Relaxed structures from a DFT study of Co on Rh's site at the 1/2⟨110⟩ 60° dislocation in Rh (Fm-3m)

They can include metastable forms and reference structures, such as a clean host or a free molecule. Learned potentials proposed many of the starting structures, and made any amorphous part.

The defect in the dipole's cell (CoRh629, net moment 2.7 μB), relaxed in PBEsol with the first 426 atoms held:
630
Lattice="40.6923 0 -0.6684 1.2043 26.2167 0.6924 0 0 8.0214" pbc="T T T"
Rh 39.639 9.877 -0.299
Rh 22.783 5.244 -0.15
Rh 38.204 7.618 -0.202
Rh 35.098 9.699 -0.171
Rh 36.579 11.949 -0.233
Rh 33.828 0.95 -0.06
Rh 30.61 3.037 -0.112
Rh 35.337 3.162 -0.056
Rh 27.461 5.187 -0.125
Rh 32.133 5.243 -0.098
Rh 36.815 5.379 -0.078
Rh 24.398 7.395 -0.107
Rh 29.011 7.377 -0.102
Rh 19.806 7.525 -0.113
Rh 33.62 7.463 -0.122
Rh 25.966 9.565 -0.075
Rh 30.534 9.587 -0.102
Rh 21.406 9.667 -0.066
Rh 32.038 11.811 -0.119
Rh 38.6 1.124 0.007
Rh 40.088 3.338 0.003
Rh 2.021 7.829 0.24
Rh 0.868 5.543 0.703
Rh 36.815 22.917 0.705
Rh 38.303 25.131 0.701
Rh 2.701 1.299 0.774
Rh 40.088 20.876 0.786
Rh 41.566 23.092 0.764
Rh 7.524 1.367 0.937
Rh 4.237 3.482 0.891
Rh 40.325 14.306 0.942
Rh 38.699 18.637 0.91
Rh 12.33 1.321 1.006
Rh 9.119 3.534 1.036
Rh 40.47 7.722 1.049
Rh 38.845 12.043 1.031
Rh 37.264 16.377 1.008
Rh 13.991 3.427 1.091
Rh 5.761 5.64 1.101
Rh 37.373 9.78 1.11
Rh 35.793 14.118 1.095
Rh 25.124 5.201 1.198
Rh 29.797 5.202 1.227
Rh 20.435 5.313 1.179
Rh 34.471 5.305 1.249
Rh 15.682 5.508 1.171
Rh 10.679 5.668 1.161
Rh 22.096 7.448 1.227
Rh 26.704 7.371 1.234
Rh 31.317 7.41 1.23
Rh 35.918 7.533 1.186
Rh 17.535 7.624 1.223
Rh 13.092 7.872 1.235
Rh 32.817 9.634 1.207
Rh 34.31 11.87 1.167
Rh 36.211 1.033 1.312
Rh 32.972 3.09 1.255
Rh 37.709 3.246 1.306
Rh 39.172 5.462 1.281
Rh 8.712 7.89 1.279
Rh 23.683 9.601 1.267
Rh 28.251 9.561 1.252
Rh 19.139 9.757 1.275
Rh 14.644 9.988 1.295
Rh 10.167 10.113 1.344
Rh 16.198 12.118 1.341
Rh 4.257 7.856 1.431
Rh 5.706 10.07 1.444
Rh 7.198 12.293 1.428
Rh 11.697 12.292 1.371
Rh 13.247 14.443 1.402
Rh 8.709 14.504 1.432
Rh 14.805 16.59 1.442
Rh 2.382 25.305 1.436
Rh 2.685 12.212 1.54
Rh 4.172 14.444 1.496
Rh 1.112 16.556 1.548
Rh 5.676 16.668 1.478
Rh 10.244 16.691 1.451
Rh 2.59 18.792 1.498
Rh 7.199 18.879 1.478
Rh 11.812 18.861 1.483
Rh 4.077 21.012 1.474
Rh 13.427 21.012 1.526
Rh 8.749 21.069 1.501
Rh 5.6 23.218 1.488
Rh 7.151 25.407 1.544
Rh 1.209 9.975 1.613
Rh 15.054 23.141 1.586
Rh 10.326 23.24 1.551
Rh 11.919 25.398 1.622
Rh 35.906 25.035 1.999
Rh 0.304 1.219 2.051
Rh 1.797 3.434 2.077
Rh 37.731 20.793 2.1
Rh 39.194 23.009 2.075
Rh 40.692 25.222 2.07
Rh 5.11 1.342 2.204
Rh 40.986 18.722 2.196
Rh 9.931 1.367 2.315
Rh 6.673 3.512 2.323
Rh 3.327 5.594 2.303
Rh 41.111 12.137 2.288
Rh 39.531 16.474 2.272
Rh 36.434 18.532 2.334
Rh 14.732 1.227 2.363
Rh 16.392 3.313 2.441
Rh 11.568 3.517 2.406
Rh 39.639 9.877 2.374
Rh 36.579 11.949 2.441
Rh 38.059 14.212 2.351
Rh 22.783 5.244 2.524
Rh 27.461 5.187 2.549
Rh 18.073 5.403 2.511
Rh 13.223 5.612 2.504
Rh 8.193 5.663 2.482
Rh 38.204 7.618 2.472
Rh 35.098 9.699 2.502
Rh 33.828 0.95 2.613
Rh 30.61 3.037 2.562
Rh 35.337 3.162 2.617
Rh 32.133 5.243 2.576
Rh 36.815 5.379 2.596
Rh 24.398 7.395 2.567
Rh 29.011 7.377 2.572
Rh 19.806 7.525 2.561
Rh 33.62 7.463 2.552
Rh 15.296 7.746 2.563
Rh 10.905 7.923 2.589
Rh 25.966 9.565 2.599
Rh 30.534 9.587 2.572
Rh 21.406 9.667 2.608
Rh 16.886 9.868 2.619
Rh 32.038 11.811 2.554
Rh 38.6 1.124 2.681
Rh 40.088 3.338 2.677
Rh 6.492 7.859 2.666
Rh 7.936 10.096 2.723
Rh 12.404 10.082 2.652
Rh 18.446 12.002 2.666
Rh 13.949 12.223 2.691
Rh 9.446 12.31 2.731
Rh 15.511 14.36 2.73
Rh 4.946 12.263 2.812
Rh 6.442 14.485 2.795
Rh 10.978 14.492 2.751
Rh 3.393 16.621 2.843
Rh 7.96 16.694 2.798
Rh 12.528 16.655 2.783
Rh 4.893 18.845 2.82
Rh 14.114 18.809 2.823
Rh 9.506 18.885 2.816
Rh 1.739 20.95 2.801
Rh 6.413 21.054 2.822
Rh 3.238 23.165 2.794
Rh 4.764 25.371 2.82
Rh 2.021 7.829 2.913
Rh 3.464 10.04 2.855
Rh 1.901 14.385 2.884
Rh 11.086 21.055 2.852
Rh 7.963 23.243 2.859
Rh 12.687 23.206 2.908
Rh 9.538 25.418 2.928
Rh 14.3 25.339 2.979
Rh 2.701 1.299 3.447
Rh 0.868 5.543 3.376
Rh 36.815 22.917 3.379
Rh 41.566 23.092 3.438
Rh 38.303 25.131 3.375
Rh 40.088 20.876 3.459
Rh 7.524 1.367 3.611
Rh 4.237 3.482 3.565
Rh 40.325 14.306 3.616
Rh 38.699 18.637 3.584
Rh 12.33 1.321 3.679
Rh 9.119 3.534 3.71
Rh 40.47 7.722 3.722
Rh 38.845 12.043 3.705
Rh 37.264 16.377 3.682
Rh 13.991 3.427 3.765
Rh 15.682 5.508 3.845
Rh 5.761 5.64 3.775
Rh 10.679 5.668 3.835
Rh 37.373 9.78 3.784
Rh 34.31 11.87 3.84
Rh 35.793 14.118 3.769
Rh 32.972 3.09 3.929
Rh 25.124 5.201 3.871
Rh 29.797 5.202 3.901
Rh 20.435 5.313 3.852
Rh 34.471 5.305 3.923
Rh 22.096 7.448 3.901
Rh 26.704 7.371 3.908
Rh 31.317 7.41 3.904
Rh 35.918 7.533 3.86
Rh 17.535 7.624 3.897
Rh 13.092 7.872 3.909
Rh 23.683 9.601 3.941
Rh 28.251 9.561 3.926
Rh 32.817 9.634 3.881
Rh 19.139 9.757 3.949
Rh 36.211 1.033 3.985
Rh 37.709 3.246 3.98
Rh 39.172 5.462 3.955
Rh 8.712 7.89 3.953
Rh 14.644 9.988 3.969
Rh 10.167 10.113 4.018
Rh 16.198 12.118 4.015
Rh 11.697 12.292 4.044
Rh 4.257 7.856 4.105
Rh 5.706 10.07 4.117
Rh 7.198 12.293 4.102
Rh 13.247 14.443 4.076
Rh 8.709 14.504 4.106
Rh 14.805 16.59 4.116
Rh 10.244 16.691 4.125
Rh 4.077 21.012 4.148
Rh 2.382 25.305 4.11
Rh 2.685 12.212 4.213
Rh 4.172 14.444 4.17
Rh 1.112 16.556 4.222
Rh 5.676 16.668 4.152
Rh 2.59 18.792 4.172
Rh 7.199 18.879 4.152
Rh 11.812 18.861 4.156
Rh 13.427 21.012 4.2
Rh 8.749 21.069 4.175
Rh 5.6 23.218 4.161
Rh 10.326 23.24 4.225
Rh 7.151 25.407 4.217
Rh 1.209 9.975 4.286
Rh 15.054 23.141 4.26
Rh 11.919 25.398 4.295
Rh 0.304 1.219 4.725
Rh 39.194 23.009 4.749
Rh 35.906 25.035 4.672
Rh 40.692 25.222 4.744
Rh 1.797 3.434 4.751
Rh 37.731 20.793 4.774
Rh 5.11 1.342 4.877
Rh 39.531 16.474 4.946
Rh 40.986 18.722 4.87
Rh 14.732 1.227 5.036
Rh 9.931 1.367 4.989
Rh 6.672 3.512 4.996
Rh 3.327 5.594 4.977
Rh 39.639 9.877 5.048
Rh 41.111 12.137 4.962
Rh 38.059 14.212 5.025
Rh 36.434 18.532 5.008
Rh 16.392 3.313 5.115
Rh 11.568 3.517 5.079
Rh 38.204 7.618 5.146
Rh 36.579 11.949 5.114
Rh 30.61 3.037 5.236
Rh 22.783 5.244 5.198
Rh 27.461 5.187 5.223
Rh 32.133 5.243 5.25
Rh 18.073 5.403 5.184
Rh 13.223 5.612 5.177
Rh 8.193 5.663 5.156
Rh 24.398 7.395 5.241
Rh 29.011 7.377 5.246
Rh 19.806 7.525 5.234
Rh 33.62 7.463 5.226
Rh 15.296 7.746 5.237
Rh 30.534 9.587 5.246
Rh 35.098 9.699 5.176
Rh 32.038 11.811 5.228
Rh 33.828 0.95 5.287
Rh 35.337 3.162 5.291
Rh 40.088 3.338 5.35
Rh 36.815 5.379 5.27
Rh 6.492 7.859 5.34
Rh 10.905 7.923 5.263
Rh 25.966 9.565 5.272
Rh 21.406 9.667 5.282
Rh 16.886 9.868 5.293
Rh 12.404 10.082 5.325
Rh 18.446 12.002 5.34
Rh 38.6 1.124 5.354
Rh 7.936 10.096 5.397
Rh 13.949 12.223 5.365
Rh 9.446 12.31 5.404
Rh 15.511 14.36 5.403
Rh 10.978 14.492 5.425
Rh 3.464 10.04 5.529
Rh 4.946 12.263 5.486
Rh 6.442 14.485 5.469
Rh 3.393 16.621 5.517
Rh 7.96 16.694 5.472
Rh 12.528 16.655 5.456
Rh 4.893 18.845 5.494
Rh 14.114 18.809 5.497
Rh 9.506 18.885 5.49
Rh 1.739 20.95 5.475
Rh 6.413 21.054 5.496
Rh 11.086 21.055 5.526
Rh 3.238 23.165 5.468
Rh 7.963 23.243 5.533
Rh 4.764 25.371 5.494
Rh 2.021 7.829 5.587
Rh 1.901 14.385 5.557
Rh 12.687 23.206 5.582
Rh 9.538 25.418 5.602
Rh 14.3 25.339 5.653
Rh 0.868 5.543 6.05
Rh 38.303 25.131 6.049
Rh 2.701 1.299 6.121
Rh 40.088 20.876 6.133
Rh 36.815 22.917 6.052
Rh 41.566 23.092 6.112
Rh 4.237 3.482 6.239
Rh 7.524 1.367 6.284
Rh 40.325 14.306 6.29
Rh 38.699 18.637 6.258
Rh 12.33 1.321 6.353
Rh 13.991 3.427 6.438
Rh 9.119 3.534 6.383
Rh 5.761 5.64 6.449
Rh 40.47 7.722 6.396
Rh 38.845 12.043 6.378
Rh 35.793 14.118 6.442
Rh 37.264 16.377 6.356
Rh 25.124 5.201 6.545
Rh 20.435 5.313 6.526
Rh 15.682 5.508 6.518
Rh 10.679 5.668 6.509
Rh 35.918 7.533 6.533
Rh 37.373 9.78 6.457
Rh 34.31 11.87 6.514
Rh 32.972 3.09 6.603
Rh 29.797 5.202 6.575
Rh 34.471 5.305 6.596
Rh 39.172 5.462 6.629
Rh 22.096 7.448 6.574
Rh 26.704 7.371 6.581
Rh 31.317 7.41 6.577
Rh 17.535 7.624 6.571
Rh 8.712 7.89 6.627
Rh 13.092 7.872 6.583
Rh 23.683 9.601 6.614
Rh 28.251 9.561 6.599
Rh 32.817 9.634 6.554
Rh 19.139 9.757 6.622
Rh 14.644 9.988 6.643
Rh 36.211 1.033 6.659
Rh 37.709 3.246 6.654
Rh 10.167 10.113 6.691
Rh 16.198 12.118 6.689
Rh 11.697 12.292 6.718
Rh 4.257 7.856 6.778
Rh 5.706 10.071 6.791
Rh 7.198 12.293 6.775
Rh 4.172 14.444 6.843
Rh 13.247 14.443 6.75
Rh 8.709 14.504 6.78
Rh 14.805 16.59 6.79
Rh 5.676 16.668 6.826
Rh 10.244 16.691 6.799
Rh 2.59 18.792 6.846
Rh 7.199 18.879 6.826
Rh 11.812 18.861 6.83
Rh 4.077 21.012 6.821
Rh 8.749 21.069 6.848
Rh 5.6 23.218 6.835
Rh 2.382 25.305 6.784
Rh 2.685 12.212 6.887
Rh 1.112 16.556 6.895
Rh 13.427 21.012 6.874
Rh 15.054 23.141 6.934
Rh 10.326 23.24 6.898
Rh 7.151 25.407 6.891
Rh 1.209 9.975 6.96
Rh 11.919 25.398 6.969
Rh 35.906 25.035 7.346
Rh 0.304 1.219 7.398
Rh 1.797 3.434 7.424
Rh 37.731 20.793 7.447
Rh 39.194 23.009 7.422
Rh 40.692 25.222 7.417
Rh 40.986 18.722 7.544
Rh 5.11 1.342 7.551
Rh 41.111 12.137 7.635
Rh 39.531 16.474 7.62
Rh 14.732 1.227 7.71
Rh 9.931 1.367 7.662
Rh 6.672 3.512 7.67
Rh 3.327 5.594 7.651
Rh 38.059 14.212 7.698
Rh 36.434 18.532 7.681
Rh 16.392 3.313 7.788
Rh 11.568 3.517 7.753
Rh 8.193 5.663 7.829
Rh 18.073 5.403 7.858
Rh 13.223 5.612 7.851
Rh 15.296 7.746 7.911
Rh 10.905 7.924 7.936
Rh 6.492 7.859 8.014
Rh 16.886 9.868 7.967
Rh 12.404 10.082 7.999
Rh 18.446 12.002 8.014
Rh 13.949 12.223 8.038
Rh 7.936 10.096 8.07
Rh 9.446 12.31 8.078
Rh 15.511 14.36 8.078
Rh 6.442 14.485 8.143
Rh 10.978 14.492 8.1
Rh 7.96 16.694 8.146
Rh 12.528 16.655 8.131
Rh 1.739 20.95 8.149
Rh 3.238 23.165 8.142
Rh 3.464 10.04 8.202
Rh 4.946 12.263 8.16
Rh 1.901 14.385 8.232
Rh 3.393 16.621 8.191
Rh 4.893 18.845 8.168
Rh 14.114 18.809 8.171
Rh 9.506 18.885 8.164
Rh 6.413 21.054 8.171
Rh 11.086 21.055 8.2
Rh 7.963 23.243 8.207
Rh 4.764 25.371 8.168
Rh 12.687 23.206 8.256
Rh 14.3 25.339 8.327
Rh 9.538 25.418 8.276
Rh 19.528 1.004 -0.281
Rh 29.059 0.846 -0.166
Rh 24.294 0.854 -0.244
Rh 25.886 3.015 -0.174
Rh 21.159 3.112 -0.209
Rh 33.525 14.042 -0.164
Rh 27.5 11.756 -0.057
Rh 29.01 13.968 -0.053
Rh 22.965 11.815 -0.027
Rh 24.513 13.971 0.004
Rh 26.039 16.167 0.03
Rh 23.105 18.381 0.139
Rh 27.491 18.387 0.101
Co 25.566 20.6 0.217
Rh 30.456 20.616 0.28
Rh 27.078 22.7 0.341
Rh 22.238 22.816 0.285
Rh 23.891 24.926 0.374
Rh 28.695 24.889 0.445
Rh 31.978 22.772 0.491
Rh 33.511 24.956 0.604
Rh 35.345 20.711 0.675
Rh 17.133 1.115 1.041
Rh 26.675 0.838 1.124
Rh 21.915 0.912 1.073
Rh 23.524 3.048 1.143
Rh 18.782 3.203 1.115
Rh 34.189 18.426 1.135
Rh 31.449 0.886 1.23
Rh 28.248 3.013 1.191
Rh 31.263 13.993 1.237
Rh 32.744 16.215 1.193
Rh 25.233 11.767 1.297
Rh 29.767 11.773 1.254
Rh 20.701 11.897 1.319
Rh 26.762 13.957 1.317
Rh 28.269 16.17 1.325
Rh 22.262 14.034 1.357
Rh 17.764 14.253 1.383
Rh 23.807 16.18 1.395
Rh 19.322 16.385 1.429
Rh 25.291 18.39 1.445
Rh 29.716 18.4 1.385
Rh 20.906 18.506 1.486
Rh 16.403 18.731 1.489
Rh 23.02 20.633 1.54
Rh 18.142 20.852 1.538
Rh 28.026 20.595 1.569
Rh 24.658 22.721 1.64
Rh 19.828 22.938 1.608
Rh 29.547 22.743 1.732
Rh 26.286 24.885 1.737
Rh 21.488 25.021 1.689
Rh 16.689 25.246 1.659
Rh 32.894 20.662 1.758
Rh 31.106 24.914 1.851
Rh 34.418 22.822 1.974
Rh 24.295 0.857 2.43
Rh 19.527 1.004 2.392
Rh 35.001 16.28 2.437
Rh 29.063 0.85 2.509
Rh 25.886 3.016 2.5
Rh 21.159 3.11 2.465
Rh 33.525 14.042 2.51
Rh 22.965 11.814 2.646
Rh 27.5 11.757 2.617
Rh 29.01 13.968 2.621
Rh 30.502 16.187 2.605
Rh 31.953 18.398 2.617
Rh 24.513 13.97 2.677
Rh 20.012 14.137 2.708
Rh 26.038 16.16 2.701
Rh 21.565 16.265 2.752
Rh 17.07 16.498 2.774
Rh 23.108 18.378 2.813
Rh 27.489 18.377 2.773
Rh 18.671 18.63 2.826
Rh 25.577 20.596 2.86
Rh 20.534 20.745 2.879
Rh 15.778 20.943 2.871
Rh 17.434 23.049 2.935
Rh 30.465 20.618 2.956
Rh 27.108 22.726 3.016
Rh 22.233 22.816 2.96
Rh 23.887 24.927 3.049
Rh 19.085 25.137 3.009
Rh 28.695 24.891 3.117
Rh 31.983 22.776 3.165
Rh 35.343 20.711 3.349
Rh 33.513 24.958 3.278
Rh 21.917 0.906 3.747
Rh 17.133 1.115 3.715
Rh 26.676 0.838 3.798
Rh 23.524 3.048 3.817
Rh 18.782 3.203 3.789
Rh 34.189 18.426 3.809
Rh 31.449 0.886 3.904
Rh 28.248 3.013 3.865
Rh 29.767 11.774 3.928
Rh 31.263 13.993 3.911
Rh 32.745 16.214 3.867
Rh 25.233 11.767 3.971
Rh 20.701 11.896 3.993
Rh 22.261 14.033 4.031
Rh 26.761 13.961 3.991
Rh 28.269 16.172 3.999
Rh 17.764 14.253 4.056
Rh 23.806 16.177 4.069
Rh 19.322 16.385 4.103
Rh 25.291 18.357 4.133
Rh 29.716 18.4 4.057
Rh 20.907 18.507 4.159
Rh 16.403 18.731 4.162
Rh 23.02 20.637 4.218
Rh 28.035 20.598 4.245
Rh 18.145 20.852 4.212
Rh 24.659 22.728 4.323
Rh 19.825 22.94 4.282
Rh 16.689 25.246 4.332
Rh 32.886 20.661 4.431
Rh 29.55 22.747 4.407
Rh 26.286 24.888 4.412
Rh 21.485 25.021 4.362
Rh 31.107 24.915 4.525
Rh 34.415 22.822 4.648
Rh 24.295 0.855 5.105
Rh 19.527 1.004 5.067
Rh 21.159 3.111 5.138
Rh 35.001 16.28 5.111
Rh 29.063 0.85 5.182
Rh 25.886 3.016 5.174
Rh 33.525 14.042 5.184
Rh 22.965 11.814 5.32
Rh 27.5 11.758 5.29
Rh 29.01 13.968 5.294
Rh 30.502 16.187 5.279
Rh 31.952 18.396 5.29
Rh 24.513 13.969 5.352
Rh 20.012 14.137 5.382
Rh 26.038 16.158 5.378
Rh 21.565 16.265 5.427
Rh 17.07 16.498 5.448
Rh 27.487 18.38 5.448
Rh 23.108 18.378 5.486
Rh 18.671 18.629 5.499
Rh 15.778 20.943 5.544
Rh 25.576 20.597 5.592
Rh 30.463 20.617 5.628
Rh 20.534 20.745 5.55
Rh 22.233 22.816 5.632
Rh 17.433 23.049 5.609
Rh 27.107 22.728 5.694
Rh 23.888 24.925 5.723
Rh 19.085 25.136 5.684
Rh 31.981 22.775 5.84
Rh 28.695 24.892 5.792
Rh 35.344 20.711 6.022
Rh 33.513 24.957 5.952
Rh 21.915 0.912 6.42
Rh 17.133 1.115 6.388
Rh 26.675 0.837 6.472
Rh 23.524 3.048 6.49
Rh 28.248 3.013 6.539
Rh 18.782 3.203 6.463
Rh 32.744 16.214 6.541
Rh 34.189 18.426 6.483
Rh 31.449 0.885 6.578
Rh 25.233 11.767 6.645
Rh 29.767 11.773 6.601
Rh 31.263 13.993 6.584
Rh 20.701 11.896 6.667
Rh 22.262 14.034 6.706
Rh 26.762 13.956 6.666
Rh 17.764 14.253 6.73
Rh 23.806 16.179 6.744
Rh 28.268 16.171 6.673
Rh 29.715 18.402 6.731
Rh 19.322 16.385 6.777
Rh 25.287 18.374 6.824
Rh 20.906 18.507 6.833
Rh 16.403 18.731 6.836
Rh 23.012 20.634 6.893
Rh 28.02 20.597 6.921
Rh 18.142 20.852 6.886
Rh 24.671 22.709 7.01
Rh 19.827 22.938 6.956
Rh 21.489 25.02 7.036
Rh 16.689 25.246 7.006
Rh 32.893 20.662 7.105
Rh 29.543 22.743 7.082
Rh 26.287 24.883 7.088
Rh 31.105 24.913 7.198
Rh 34.417 22.822 7.322
Rh 35.001 16.279 7.784
Rh 30.501 16.187 7.953
Rh 31.951 18.398 7.964
Rh 20.012 14.137 8.055
Rh 21.564 16.266 8.101
Rh 17.07 16.498 8.122
Rh 18.672 18.63 8.173
Rh 20.54 20.745 8.225
Rh 15.778 20.943 8.218
Rh 17.434 23.049 8.282
Rh 19.085 25.136 8.357
